Relaxed structures: R-3m Ba3V2O8(01-12) on F-43m CdTe(110)

2 cells of Ba3V2O8(01-12) on 3 of CdTe(110), with [01-1-1] along [1-1-2]; the film is strained by +2.0% and −1.7% in the plane and −0.1% along its normal. The learned potential PET-MAD placed the film on the substrate, for up to three pairs of terminations. DFT then relaxed up to 6 Å on each side of the interface, with the rest of the substrate held and the rest of the film rigid, and the same atoms of each slab alone.

The interface (24 Ba, 30 Cd, 64 O, 30 Te and 16 V atoms), relaxed in r2SCAN+rVV10:
164
Lattice="4.6152 6.5269 0 -9.2304 6.5269 0 0 0 56" pbc="T T F"
Te -4.618 5.041 7.616
Te -0.002 5.041 7.616
Te -4.618 11.568 7.616
Cd -2.311 3.733 8.422
Cd 2.304 3.733 8.422
Cd -2.311 10.26 8.422
Cd -4.616 6.459 10.036
Cd -0.001 6.459 10.036
Cd -4.616 12.986 10.036
Te -6.926 8.105 10.164
Te -2.31 8.105 10.164
Te 2.305 8.106 10.164
Cd -2.308 3.264 12.427
Cd 2.308 3.264 12.427
Te -4.615 4.895 12.427
Te 0 4.895 12.427
Cd -2.308 9.79 12.427
Te -4.615 11.422 12.427
Cd 0 0 14.734
Te -2.308 1.632 14.734
Cd -4.615 6.527 14.734
Cd 0 6.527 14.734
Te -6.923 8.159 14.734
Te -2.308 8.159 14.734
Cd -2.308 3.264 17.042
Cd 2.308 3.264 17.042
Te -4.615 4.895 17.042
Te 0 4.895 17.042
Cd -2.308 9.79 17.042
Te -4.615 11.422 17.042
Cd 0 0 19.349
Te -2.308 1.632 19.349
Cd -4.615 6.527 19.349
Cd 0 6.527 19.349
Te -6.923 8.159 19.349
Te -2.308 8.159 19.349
Cd -2.308 3.264 21.657
Cd 2.308 3.263 21.657
Te -4.615 4.895 21.657
Te 0 4.895 21.657
Cd -2.308 9.79 21.657
Te -4.615 11.422 21.657
Cd 0 0 23.965
Te -2.308 1.632 23.965
Cd -4.615 6.527 23.965
Cd 0 6.527 23.965
Te -6.923 8.159 23.965
Te -2.308 8.159 23.965
Cd -2.397 3.506 26.079
Te 0.157 4.703 26.095
Te -4.784 4.921 26.309
Cd -2.402 9.711 26.34
Cd -6.661 9.631 26.368
Te -4.574 11.551 26.419
Cd 0.168 7.037 27.502
Te -2.338 7.826 28.426
Cd -0.013 0.539 28.473
Te -2.362 2.061 28.466
Cd -4.747 6.372 28.764
Te -6.768 8.351 28.848
O 4.061 6.209 30.441
O -1.387 9.982 30.559
Ba -4.065 10.378 30.716
O -4.736 5.904 30.942
Ba 0.169 7.782 31.096
O 0.269 2.164 31.459
V -5.338 4.481 31.707
V -0.6 0.788 31.808
O 2.498 7.892 32.433
O 0.791 5.46 32.547
O -4.184 3.533 32.597
O -1.625 6.84 32.645
O -3.868 8.645 32.63
O -6.054 10.369 32.576
Ba -1.491 4.074 32.683
O -6.603 4.921 32.769
Ba -6.474 7.698 32.764
O -8.98 6.561 33.079
V 1.857 4.486 33.455
V -2.834 7.642 33.556
O 0.954 3.206 34.159
O -3.761 6.521 34.428
Ba -4.059 10.79 34.505
Ba 0.595 7.476 34.577
O 2.498 5.466 34.717
O -2.012 8.668 34.672
O -2.351 3.278 35.094
O -7.013 6.558 35.138
Ba -5.065 4.451 35.26
Ba -0.393 1.193 35.384
O -5.474 8.866 35.647
O -0.792 5.575 35.689
V -1.698 4.297 36.337
V -6.313 7.56 36.337
O 2.046 7.19 37.026
O -0.197 8.749 37.015
O -2.569 10.454 37.026
O -4.812 12.012 37.015
Ba 1.862 4.422 37.183
Ba -2.753 7.686 37.183
O -2.94 4.916 37.335
O -7.556 8.18 37.335
O -0.694 3.368 37.355
O -5.309 6.631 37.355
V 0.806 7.812 38.027
V -3.81 11.075 38.027
O -0.115 6.557 38.736
O -4.73 9.821 38.736
Ba -0.474 1.126 39.042
Ba -5.089 4.39 39.042
O -3.087 2.276 39.234
O -7.703 5.539 39.234
O 1.134 3.429 39.636
O -3.481 6.693 39.636
Ba -1.482 4.583 39.828
Ba -6.098 7.846 39.828
O 2.767 5.683 40.133
O -1.849 8.946 40.133
V 1.853 4.424 40.842
V -2.762 7.687 40.842
O -1.261 2.349 41.52
O -3.633 4.054 41.532
O -5.876 5.612 41.52
O -8.248 7.317 41.532
Ba 0.798 7.813 41.688
Ba -3.817 11.076 41.688
O 0.611 5.043 41.84
O -4.004 8.307 41.84
O -1.758 6.758 41.861
O -6.373 10.022 41.861
V -0.258 1.412 42.532
V -4.874 4.675 42.532
O 3.468 6.669 43.224
O -1.147 9.933 43.224
Ba -1.524 4.53 43.59
Ba -6.139 7.793 43.59
O 0.433 2.411 43.751
O -4.182 5.674 43.751
O 0.118 6.843 44.171
O -4.498 10.106 44.171
Ba 2.077 4.725 44.298
Ba -2.538 7.989 44.298
O -2.916 2.551 44.662
O -7.531 5.815 44.662
V 0.809 7.824 45.407
V -3.806 11.088 45.407
Ba -0.262 1.415 46.098
O -0.016 4.185 46.131
Ba -4.878 4.679 46.098
O -2.344 5.849 46.126
O -4.631 7.449 46.131
O -6.959 9.113 46.126
O 1.867 6.815 46.3
O -0.494 8.487 46.297
O -2.748 10.079 46.3
O -5.109 11.75 46.297
V -1.337 4.802 47.096
V -5.952 8.066 47.096
O -2.269 3.508 47.572
O -6.885 6.771 47.572
Ba 2.026 4.669 47.821
Ba -2.59 7.932 47.821
O -0.686 5.703 48.381
O -5.301 8.966 48.381

The strained slab of R-3m Ba3V2O8(01-12) alone (24 Ba, 64 O and 16 V atoms), relaxed in r2SCAN+rVV10:
104
Lattice="4.6152 6.5269 0 -9.2304 6.5269 0 0 0 32" pbc="T T F"
O 3.592 6.387 7.049
O -1.034 9.661 7.053
Ba 0.669 7.553 7.589
Ba -3.943 10.812 7.588
O 0.724 1.92 7.801
O -3.904 5.196 7.812
V -0.469 0.858 8.302
V -5.09 4.125 8.31
O -1.829 1.658 9.07
O -6.448 4.914 9.089
O 0.794 5.431 9.133
O -3.823 8.692 9.137
O -1.421 7.082 9.155
O -6.037 10.346 9.155
Ba -1.776 4.394 9.359
Ba -6.39 7.656 9.358
O -4.281 3.104 9.461
O -8.898 6.37 9.463
V 1.871 4.445 10.036
V -2.744 7.708 10.038
O 1.032 3.141 10.759
O -3.579 6.404 10.765
Ba 0.586 7.507 11.147
Ba -4.03 10.771 11.146
O 2.527 5.441 11.28
O -2.086 8.704 11.28
O -2.369 3.277 11.703
O -6.985 6.541 11.704
Ba -0.423 1.191 11.837
Ba -5.039 4.455 11.838
O -0.807 5.565 12.213
O -5.423 8.829 12.212
V -1.69 4.297 12.913
V -6.305 7.56 12.913
O 2.054 7.19 13.602
O -0.189 8.749 13.591
O -2.561 10.454 13.602
O -4.804 12.012 13.591
Ba 1.87 4.422 13.759
Ba -2.745 7.686 13.759
O -0.686 3.368 13.932
O -2.932 4.916 13.911
O -5.301 6.631 13.932
O -7.548 8.18 13.911
V 0.814 7.812 14.603
V -3.802 11.075 14.603
O -0.107 6.557 15.312
O -4.722 9.821 15.312
Ba -0.466 1.126 15.618
Ba -5.081 4.39 15.618
O -3.079 2.276 15.81
O -7.695 5.539 15.81
O 1.142 3.429 16.212
O -3.473 6.693 16.212
Ba -1.474 4.583 16.404
Ba -6.09 7.846 16.404
O 2.775 5.683 16.709
O -1.841 8.946 16.709
V 1.861 4.424 17.419
V -2.754 7.687 17.419
O -1.253 2.349 18.096
O -3.625 4.054 18.108
O -5.868 5.612 18.096
O -8.24 7.317 18.108
Ba 0.806 7.813 18.264
Ba -3.809 11.076 18.264
O 0.619 5.043 18.416
O -1.75 6.758 18.437
O -3.996 8.307 18.416
O -6.365 10.022 18.437
V -0.25 1.412 19.108
V -4.866 4.675 19.108
O 3.477 6.669 19.8
O -1.139 9.933 19.8
Ba -1.516 4.53 20.166
Ba -6.131 7.793 20.166
O 0.442 2.411 20.327
O -4.174 5.674 20.327
O 0.126 6.843 20.748
O -4.49 10.106 20.748
Ba 2.085 4.725 20.874
Ba -2.53 7.989 20.874
O -2.908 2.551 21.238
O -7.523 5.815 21.238
V 0.817 7.824 21.983
V -3.798 11.088 21.983
Ba -0.254 1.416 22.674
O -0.008 4.185 22.707
Ba -4.87 4.679 22.674
O -2.336 5.85 22.703
O -4.623 7.449 22.707
O -6.951 9.113 22.703
O 1.875 6.815 22.877
O -0.486 8.487 22.873
O -2.74 10.079 22.877
O -5.101 11.75 22.873
V -1.329 4.802 23.672
V -5.944 8.066 23.672
O -2.261 3.508 24.148
O -6.877 6.771 24.148
Ba 2.034 4.669 24.397
Ba -2.582 7.932 24.397
O -0.678 5.703 24.958
O -5.293 8.966 24.958
